Relaxed structures: amorphous Si95Al5 oxynitride with 20% N

A learned potential made each cell by melting and quenching, and DFT then relaxed it at 0 K.

A cell of the glass, with its volume free (Al2N12O49Si32), relaxed in r2SCAN+rVV10:
95
Lattice="10.7941 0 0 0 10.7941 0 0 0 10.7941" pbc="T T T"
Si 3.61 3.368 0.248
Si 7.898 8.613 0.228
O 8.758 1.757 0.489
O 3.984 9.03 0.457
Si 7.43 0.924 0.808
Si 1.628 5.633 0.8
Si 7.016 6.362 0.758
Si 2.489 8.5 0.825
O 7.736 10.108 0.784
O 0.77 1.373 0.893
O 2.485 4.253 1.048
N 8.52 7.236 1.061
O 4.588 2.741 1.318
O 0.095 5.718 1.416
O 1.681 9.672 1.488
N 2.559 6.974 1.615
Si 0.852 0.183 1.915
Si 9.72 6.645 2.121
O 6.573 1.248 2.179
O 10.122 10.511 2.243
O 6.412 6.148 2.285
Si 5.303 2.176 2.628
O 10.422 7.962 2.776
Si 9.683 9.329 3.216
O 1.592 0.47 3.317
Si 5.751 5.146 3.333
Si 2.996 6.694 3.283
O 8.063 9.266 3.28
O 8.987 5.898 3.419
O 4.125 1.372 3.481
O 1.875 2.971 3.475
O 4.285 5.763 3.536
N 5.765 3.489 3.554
O 1.742 5.745 3.681
Si 2.571 1.568 3.914
Si 1.607 4.291 4.359
O 3.28 7.949 4.353
O 5.69 8.913 4.428
Si 7.272 9.043 4.682
O 10.199 9.645 4.725
O 6.688 5.326 4.79
Si 8.163 6.097 4.815
O 0.17 4.333 5.075
O 7.871 7.624 5.214
Al 6.166 3.529 5.348
O 2.753 4.156 5.433
Si 4.459 8.485 5.389
O 2.446 1.216 5.531
O 7.279 2.293 5.725
N 7.761 10.211 5.811
O 0.164 6.955 5.873
O 1.504 9.446 6.031
O 8.892 5.4 6.08
Si 9.481 10.163 6.053
Si 10.506 5.393 6.21
Si 2.521 10.628 6.336
N 4.064 9.883 6.37
O 9.53 0.949 6.481
Si 7.859 1.033 6.459
O 4.928 3.615 6.541
O 4.988 7.414 6.49
Si 0.645 8.238 6.736
Si 3.436 4.091 6.852
N 10.121 9.2 7.346
O 3.393 5.614 7.398
O 0.276 4.928 7.631
Si 4.662 6.526 7.821
O 1.603 7.625 7.838
Si 4.445 10.508 7.917
O 2.637 0.289 8.011
O 7.381 0.865 8.008
N 2.437 3.254 7.99
N 4.759 1.344 8.255
O 5.943 5.691 8.288
Si 3.163 1.881 8.664
O 6.659 3.26 8.733
Si 1.105 4.192 8.834
Si 6.318 1.718 8.902
Si 9.794 9.78 8.883
O 5.214 9.582 8.956
Si 2.241 7.073 9.205
N 3.961 7.314 9.171
O 10.313 0.336 9.422
Si 6.081 4.574 9.518
O 0.198 3.163 9.647
O 8.853 8.807 9.672
N 1.624 5.592 9.82
O 4.488 4.185 9.938
Si 4.934 8.396 10.092
O 2.976 2.058 10.252
O 1.66 8.188 10.254
O 6.348 1.173 10.405
Al 10.339 1.791 10.53
N 6.398 7.832 10.719
N 7.019 4.954 10.774

A cell of the glass, with its volume free (AlN13O52Si35), relaxed in r2SCAN+rVV10:
101
Lattice="10.7503 0 0 0 10.7503 0 0 0 10.7503" pbc="T T T"
O 5.62 8.857 0.007
N 9.494 4.762 0.111
Si 4.285 4.6 0.206
Si 10.685 1.681 0.329
O 1.074 6.594 0.278
Si 7.254 8.495 0.299
O 7.198 6.869 0.368
O 9.461 7.398 0.443
Si 0.23 7.968 0.398
O 3.458 10.276 0.449
Si 5.064 10.38 0.459
O 7.344 2.305 0.642
O 1.204 0.831 0.798
O 3.781 7.373 0.921
Si 2.58 0.439 1.466
O 10.336 2.683 1.578
O 7.692 9.356 1.583
O 3.506 1.753 1.828
Si 9.731 4.202 1.759
O 4.298 4.984 1.799
O 0.505 8.731 1.805
N 5.611 0.121 2.026
Si 7.426 2.556 2.257
Si 3.746 6.452 2.277
O 8.285 3.915 2.483
O 10.545 5.252 2.748
Si 7.134 10.439 2.659
Si 4.832 1.504 2.759
O 5.889 2.734 2.793
O 2.43 10.42 2.903
N 8.032 1.123 3.03
O 2.297 6.194 3.032
O 9.28 7.982 3.33
Si 10.662 8.905 3.303
O 4.672 7.148 3.429
O 10.223 10.461 3.611
Si 1.109 5.372 3.755
O 1.472 3.819 3.934
O 7.192 9.559 4.026
Si 9.268 0.897 4.233
N 4.33 1.068 4.317
Si 8.06 8.236 4.338
Si 2.765 0.34 4.353
O 7.123 6.942 4.391
O 10.032 2.304 4.561
N 0.764 8.193 4.563
O 1.644 1.436 4.665
Si 5.54 7.069 4.793
Si 0.81 2.739 4.938
O 4.053 3.518 5.289
O 0.832 5.776 5.458
O 8.672 0.387 5.666
Si 4.572 2.023 5.698
O 5.162 5.802 5.688
O 5.474 8.382 5.727
Si 1.867 8.631 5.747
N 2.667 10.071 5.656
O 8.913 8.553 5.771
Al 10.405 7.314 5.878
O 6.122 2.121 6.234
O 3.021 7.662 6.299
O 0.958 3.378 6.445
Si 4.294 4.654 6.399
O 9.372 6.117 6.566
Si 8.579 9.937 6.755
O 3.547 1.548 6.856
O 7.393 4.41 6.858
Si 1.344 4.867 6.974
O 0.708 8.333 7.044
N 2.962 5.341 7.13
Si 3.154 10.748 7.219
Si 5.605 8.911 7.272
O 7.117 9.559 7.332
Si 6.453 3.215 7.406
O 4.647 10.168 7.545
Si 8.594 5.197 7.591
O 5.057 3.987 7.666
Si 3.499 6.956 7.67
N 9.726 10.171 7.974
O 9.351 3.887 8.205
N 5.012 7.629 8.286
Si 0.642 9.547 8.274
N 1.964 10.467 8.283
N 0.776 5.156 8.64
O 6.903 2.545 8.804
O 8.293 6.138 8.91
N 2.822 7.109 9.214
Si 10.359 4.1 9.434
Si 9.444 10.008 9.66
Si 1.862 5.857 9.815
N 0.125 9.038 9.847
O 0.268 2.692 9.859
O 8.034 9.234 9.853
Si 4.384 7.285 10.031
O 5.637 0.695 10.141
O 5.046 5.778 10.14
Si 6.218 2.211 10.23
O 2.72 4.625 10.473
Si 8.598 6.206 10.506
O 9.549 0.605 10.598
O 5.012 3.209 10.621

A cell of the glass, with its volume free (Al2N12O49Si32), relaxed in r2SCAN+rVV10:
95
Lattice="10.6736 0 0 0 10.6736 0 0 0 10.6736" pbc="T T T"
Si 3.846 3.412 0.159
O 10.077 10.261 0.669
Si 10.507 1.148 0.831
O 0.233 7.61 0.761
Si 9.7 8.697 0.938
O 4.011 2.019 1.004
N 9.23 2.377 1.105
O 4.475 9.167 1.12
O 4.328 4.554 1.183
O 0.416 1.231 2.356
O 4.757 6.764 2.364
Si 3.43 1.77 2.506
Si 4.264 8.327 2.46
O 9.398 8.36 2.479
Si 4.084 5.292 2.615
O 2.74 0.311 2.697
O 2.321 2.935 2.662
Si 9.314 3.195 2.681
O 7.959 4.055 2.754
O 10.654 4.098 2.862
O 2.694 8.176 2.909
N 2.41 5.44 3.056
Si 1.3 0.414 3.487
Si 1.488 4.042 3.502
Al 6.819 5.079 3.469
O 5.096 9.102 3.599
O 4.397 2 3.788
N 5.102 4.578 3.824
O 7.363 6.623 3.84
Si 2.235 6.935 3.849
O 0.459 9.762 3.785
Si 10.222 8.45 3.874
O 9.274 2.277 4.087
N 0.688 7.246 4.524
Si 4.907 3.186 4.772
O 1.595 1.069 4.916
O 8.945 8.516 4.852
O 3.386 6.769 5.027
O 1.462 3.709 5.095
Si 7.744 7.485 5.124
Si 5.353 9.356 5.155
O 6.391 2.729 5.28
O 5.72 0.214 5.382
Si 9.074 2.215 5.654
O 6.522 8.38 5.667
Al 1.525 2.276 6.138
O 4.076 9.046 6.099
O 8.064 1.038 6.164
Si 6.465 1.362 6.181
Si 0.758 7.202 6.247
O 4.097 3.133 6.275
O 8.175 6.404 6.266
Si 3.624 7.53 6.437
O 8.724 3.515 6.627
O 10.419 1.939 6.683
O 10.493 8.405 6.728
O 0.36 5.765 6.872
O 2.141 7.567 7.043
O 4.668 6.775 7.41
N 5.768 1.613 7.756
Si 7.869 6.214 7.83
O 0.959 10.605 7.811
Si 4.286 2.592 7.874
Si 9.5 2.817 7.93
Si 10.639 9.352 8.001
N 2.452 2.141 8.067
O 6.853 4.94 8.061
Si 0.036 5.426 8.419
N 7.129 7.618 8.448
O 9.121 9.675 8.379
N 0.064 3.742 8.661
O 9.214 5.956 8.695
Si 5.476 7.271 8.755
Si 1.897 0.549 9.017
N 8.412 2.085 9.005
Si 6.86 1.152 9.056
O 6.88 10.229 9.144
O 0.616 8.55 9.201
Si 7.892 8.969 9.173
N 4.722 3.521 9.312
O 4.821 8.595 9.285
Si 1.377 2.918 9.382
Si 6.076 4.625 9.472
O 1.093 6.018 9.47
N 3.064 10.475 9.785
O 5.44 6.066 9.861
N 0.797 1.483 10.085
Si 1.234 7.461 10.185
Si 3.715 9.106 10.348
O 2.305 3.734 10.399
O 7.244 4.144 10.538
O 6.661 1.655 10.612
Si 7.973 2.667 10.627
O 2.746 7.771 10.551
O 8.421 8.467 10.637

A cell of the glass, with its volume free (Al2N14O52Si35), relaxed in r2SCAN+rVV10:
103
Lattice="11.1194 0 0 0 11.1194 0 0 0 11.1194" pbc="T T T"
O 5.431 1.057 0.127
Si 0.939 9.485 0.163
O 6.036 9.678 0.273
N 7.98 1.863 0.51
O 2.956 1.597 0.767
O 2.124 10.317 0.847
O 8.076 6.03 0.965
Si 6.309 2.026 1.098
Si 7.356 9.144 1.104
O 5.542 3.439 1.197
O 0.083 8.97 1.425
N 0.659 6.432 1.522
Si 2.524 0.425 1.825
N 8.386 10.399 1.828
Si 8.36 1.003 2.055
O 6.675 8.354 2.394
O 6.833 1.434 2.549
Si 4.694 3.937 2.52
Si 11.008 7.726 2.459
O 3.248 3.318 2.573
N 9.818 4.823 2.558
Al 8.516 6.14 2.628
O 3.746 10.986 2.731
Si 0.275 5.391 2.821
O 4.506 5.535 2.794
N 1.398 1.109 2.873
N 9.767 1.666 2.866
N 9.331 7.934 2.886
Si 9.14 9.617 3.208
Si 10.022 3.361 3.316
O 0.65 3.798 3.386
O 10.65 10.214 3.443
Si 11.082 0.639 3.579
Al 2.044 2.7 3.588
O 5.617 3.439 3.748
O 7.514 5.354 3.788
N 0.463 6.793 3.867
Si 6.055 8.505 3.909
O 4.693 7.659 4.136
O 5.61 10.021 4.186
Si 4.381 6.088 4.333
Si 4.173 10.736 4.278
O 8.402 10.496 4.46
Si 6.548 4.428 4.634
O 9.504 3.444 4.821
O 4.412 1.048 4.981
O 2.991 5.616 5.05
O 7.194 8.108 4.983
O 3.114 9.805 5.135
O 0.216 0.843 5.185
O 2.415 2.727 5.259
O 5.515 5.49 5.329
Si 0.098 7.132 5.495
O 9.649 7.352 5.706
N 7.104 3.372 5.865
O 0.861 8.546 5.902
Si 3.652 2.072 5.988
Si 8.263 10.937 6.035
Si 8.726 3.093 6.192
Si 8.264 7.994 6.194
Si 2.396 8.93 6.32
N 9.08 1.335 6.502
N 0.649 5.804 6.487
O 6.728 0.049 6.582
Si 10.819 1.408 6.596
O 4.56 3.246 6.636
Si 2.404 5.943 6.55
O 0.062 2.982 6.688
O 2.988 7.465 6.722
O 8.628 9.5 6.78
O 3.247 1.145 7.239
Si 6.048 3.397 7.202
O 7.677 6.916 7.227
N 9.159 4.435 7.328
Si 10.904 4.489 7.296
O 2.575 9.783 7.693
O 0.343 0.629 7.883
O 2.841 5.099 7.871
Si 7.905 5.509 8.016
Si 6.332 0.486 8.075
O 6.482 4.692 8.063
O 6.331 2.11 8.168
Si 3.344 11.066 8.285
O 0.478 4.321 8.752
N 4.967 10.824 8.81
Si 2.022 4.573 9.181
N 7.28 0.081 9.481
Si 0.044 0.715 9.484
O 9.65 1.332 9.462
O 8.153 5.996 9.515
O 2.593 0.495 9.594
O 2.809 3.257 9.742
Si 8.299 1.144 10.19
O 0.06 10.412 10.257
Si 5.787 10.863 10.345
O 0.73 1.856 10.412
Si 2.355 1.87 10.439
O 1.838 5.64 10.369
O 10.315 6.751 10.489
O 1.416 8.133 10.546
Si 8.698 6.761 10.822
Si 0.754 6.685 10.969
O 8.208 8.328 11.096

A cell of the glass, with its volume free (Al2N12O51Si33), relaxed in r2SCAN+rVV10:
98
Lattice="10.9452 0 0 0 10.9452 0 0 0 10.9452" pbc="T T T"
Si 6.092 6.692 0.124
N 5.266 10.843 0.067
O 5.192 8.038 0.178
O 6.954 2.007 0.525
N 1.287 2.909 0.454
Si 10.742 3.823 0.5
O 9.466 3.002 0.958
O 10.294 10.374 1.136
O 0.239 5.31 1.201
Al 4.22 0.025 1.578
Si 7.987 2.671 1.558
N 6.765 6.483 1.627
O 3.124 1.311 1.702
O 8.788 8.35 1.83
Si 2.295 2.652 1.853
O 3.275 3.992 1.902
O 7.299 4.031 1.982
O 3.811 9.308 2.128
Si 9.911 9.376 2.365
Si 7.535 7.642 2.563
O 8.242 1.656 2.767
Si 6.953 5.286 2.932
O 2.321 6.241 3.013
N 0.349 8.555 2.991
Si 3.449 5.086 3.051
O 6.427 8.729 3.077
O 5.099 5.259 3.336
Si 4.905 9.197 3.304
O 5.125 10.903 3.263
O 1.6 2.704 3.367
O 9.162 10.246 3.521
N 7.99 6.461 3.713
Si 1 7.025 3.674
Si 8.527 0.708 4.018
O 10.731 6.076 4.149
O 5.095 2.316 4.33
Si 1.017 9.366 4.335
O 7.014 4.119 4.401
O 3.293 4.267 4.528
Si 5.568 0.826 4.593
Al 5.207 3.984 4.691
O 4.372 8.61 4.705
O 7.126 0.503 4.811
Si 2.103 3.112 4.866
Si 9.238 6.367 4.918
N 1.761 7.978 4.932
N 0.929 10.857 4.855
O 9.572 1.349 5.056
O 9.5 7.938 5.422
Si 3.249 8.022 5.744
O 4.713 0.217 5.827
Si 10.652 0.43 5.867
O 0.899 3.648 5.858
Si 7.536 4.358 5.99
N 2.723 2.15 6.127
N 8.792 5.349 6.144
O 3.702 6.508 6.128
O 5.718 4.818 6.229
Si 3.915 1.201 6.846
O 7.446 2.995 6.911
Si 9.506 8.544 6.921
N 9.938 10.2 6.96
Si 1.336 2.613 7.104
Si 4.85 5.926 7.104
O 3.087 8.892 7.082
N 0.285 1.323 7.245
O 5.025 2.195 7.467
O 5.831 7.107 7.497
O 8.078 8.332 7.623
O 10.594 7.701 7.833
O 3.197 0.364 8.03
Si 6.473 2.483 8.122
Si 10.809 0.047 8.267
O 4.208 5.154 8.35
Si 2.692 9.805 8.37
Si 6.832 7.901 8.494
O 1.681 3.169 8.569
N 1.045 9.805 8.808
O 6.906 1.191 8.998
O 6.056 9.247 8.976
O 6.259 3.726 9.147
Si 0.107 8.409 9.212
O 10.068 0.569 9.628
Si 4.858 4.368 9.632
O 3.479 9.247 9.656
O 7.104 6.938 9.787
O 9.707 8.978 9.926
Si 2.206 3.567 10.043
O 10.607 4.614 9.98
O 3.797 3.225 10.109
O 2.149 5.203 10.208
O 0.715 7.335 10.248
Si 4.996 9.357 10.212
Si 6.708 0.69 10.556
Si 0.688 5.787 10.601
Si 9.49 10.403 10.667
O 5.145 5.403 10.812
O 7.929 10.622 10.912

A cell of the glass, with its volume free (AlN13O52Si35), relaxed in r2SCAN+rVV10:
101
Lattice="11.2813 0 0 0 11.2813 0 0 0 11.2813" pbc="T T T"
O 7.679 6.919 0.089
N 5.375 1.953 0.346
N 8.463 2.36 0.599
N 3.713 4.28 0.724
Si 3.675 2.637 0.898
O 7.806 9.374 1.006
Si 6.778 2.627 1.098
O 6.608 4.405 1.097
O 9.698 4.791 1.078
O 0.118 9.099 1.098
Si 0.136 11.239 1.094
O 11.116 1.598 1.163
Si 7.078 6.102 1.347
O 5.484 6.493 1.427
Si 4.859 4.986 1.586
O 0.35 6.574 1.642
Si 9.581 1.494 1.676
O 9.798 11.062 1.739
O 1.455 11.049 2.05
Si 10.953 5.161 2.076
O 0.723 3.98 2.255
Si 0.159 8.053 2.345
N 2.892 2.204 2.379
Al 8.519 9.701 2.559
O 6.729 2.287 2.687
N 7.785 6.33 2.881
Si 2.198 0.781 3.088
O 9.28 2.074 3.148
N 9.915 8.259 3.063
Si 1.646 3.086 3.233
O 4.946 4.709 3.201
O 1.493 8.442 3.172
O 10.306 5.513 3.545
N 7.797 11.199 3.54
Si 9.309 6.776 3.571
Si 7.81 1.579 3.711
O 3.533 6.829 3.656
N 7.097 8.805 3.707
O 1.036 1.681 3.849
O 3.193 0.079 4.137
Si 7.023 7.249 4.128
Si 4.558 5.777 4.34
Si 2.51 7.904 4.3
O 1.931 4.011 4.54
Si 7.001 10.19 4.619
O 5.842 6.581 4.932
O 3.36 9.023 5.07
O 7.599 2.14 5.205
O 8.557 6.905 5.156
O 1.597 7.125 5.351
Si 3.879 10.536 5.357
N 5.559 10.664 5.465
O 4.002 5.061 5.636
Si 2.67 4.205 5.956
O 7.816 10.079 6.086
O 10.758 6.348 6.423
Si 7.168 2.283 6.746
O 3.219 2.844 6.69
Si 1.046 6.578 6.743
Si 9.26 6.799 6.713
O 5.839 3.195 6.811
O 3.413 11.011 6.848
Si 6.539 10.658 6.919
N 1.857 5.141 7.139
O 6.879 0.861 7.462
O 9.273 8.187 7.504
O 8.312 3.01 7.606
O 8.511 5.645 7.557
Si 4.504 3.094 7.698
O 1.268 7.67 7.927
O 6.115 9.706 8.131
O 10.579 4.074 8.232
Si 8.966 4.281 8.321
Si 3.114 10.468 8.35
O 4.145 4.47 8.47
O 10.156 10.518 8.478
O 1.525 10.679 8.476
N 3.649 8.798 8.577
Si 2.606 4.907 8.691
O 0.149 1.607 8.769
O 4.724 2.017 8.847
Si 9.542 9.047 8.848
Si 0.173 0.038 9.104
Si 2.407 7.784 9.11
Si 0.22 3.159 9.22
O 1.712 3.735 9.366
Si 5.063 9.458 9.355
O 2.719 6.265 9.537
O 8.195 9.035 9.71
N 4.231 10.947 9.651
O 8.536 4.337 9.907
O 10.621 8.333 9.85
Si 4.461 1.269 10.258
O 1.828 8.451 10.477
O 5.819 8.713 10.564
O 10.792 3.281 10.651
N 0.266 10.812 10.727
Si 0.409 9.1 10.784
O 3.036 1.718 10.955
Si 7.391 8.53 11.024
Si 9.34 3.697 11.178
